Relaxed point defects in Cs2Ag2SnTe4 (C222)

Each is one defect in a periodic cell, named by the atoms that it adds and removes. Nearby atoms may have rearranged, and its site needn't be the most stable one. Unless it was free, the lattice is the bulk crystal's, which may come from another functional.

One Ag vacancy (Ag15Cs16Sn8Te32), relaxed in r2SCAN+rVV10:
71
Lattice="-13.6027 0 0 0 -14.7153 0 20.4041 0 13.4387" pbc="T T T"
Ag -6.806 -14.545 0.027
Ag 0.005 -0.17 0.027
Sn -10.202 0 0.289
Te -1.766 -13.186 1.58
Te -1.64 -8.955 1.581
Te -8.397 -8.901 1.589
Te -5.162 -5.76 1.581
Te 1.596 -5.814 1.589
Te -5.035 -1.53 1.58
Te -8.528 -13.087 1.717
Cs -5.107 -11.082 1.695
Cs 1.726 -11.007 1.704
Cs -8.527 -3.709 1.704
Cs -1.695 -3.634 1.695
Te 1.726 -1.629 1.717
Ag -6.743 -7.358 3.36
Ag -0.058 -7.358 3.36
Ag -3.401 0 3.36
Te 1.726 -13.087 5.003
Cs -1.695 -11.082 5.025
Cs 5.075 -11.007 5.016
Cs 1.726 -3.709 5.016
Cs -5.107 -3.634 5.025
Te 5.075 -1.629 5.003
Te -5.035 -13.186 5.139
Te -5.162 -8.955 5.139
Te 1.596 -8.901 5.13
Te -1.64 -5.76 5.139
Te 5.206 -5.814 5.13
Te -1.766 -1.53 5.139
Sn 3.401 0 6.431
Ag 0.005 -14.545 6.692
Ag 3.401 -7.358 6.741
Sn 6.824 -7.372 6.748
Ag 10.202 -7.358 6.747
Sn -0.023 -7.343 6.748
Ag 6.797 -0.17 6.692
Sn 10.202 0 6.764
Te 4.995 -13.217 8.186
Te 1.806 -1.498 8.186
Te 11.973 -8.962 8.329
Te 5.177 -8.937 8.345
Te 1.625 -5.779 8.345
Te 8.431 -5.753 8.329
Te 11.798 -13.127 8.381
Cs 1.699 -11.104 8.367
Cs 5.102 -3.611 8.367
Te 8.606 -1.588 8.381
Cs 8.443 -11.128 8.451
Cs 11.961 -3.588 8.451
Ag 3.401 0 9.996
Ag 13.603 -7.386 10.079
Ag 6.801 -7.329 10.079
Ag 10.202 0 10.162
Cs 5.16 -11.128 11.707
Cs 15.244 -3.588 11.707
Te 15.407 -13.127 11.777
Cs 11.904 -11.104 11.791
Te 15.232 -8.962 11.829
Te 8.426 -8.937 11.813
Te 5.172 -5.753 11.829
Te 11.978 -5.779 11.813
Cs 8.501 -3.611 11.791
Te 4.997 -1.588 11.777
Te 8.607 -13.217 11.972
Te 11.797 -1.498 11.972
Sn 6.778 -7.372 13.41
Ag 10.202 -7.358 13.417
Ag 17.003 -7.358 13.411
Sn 13.626 -7.343 13.41
Sn 17.003 0 13.394
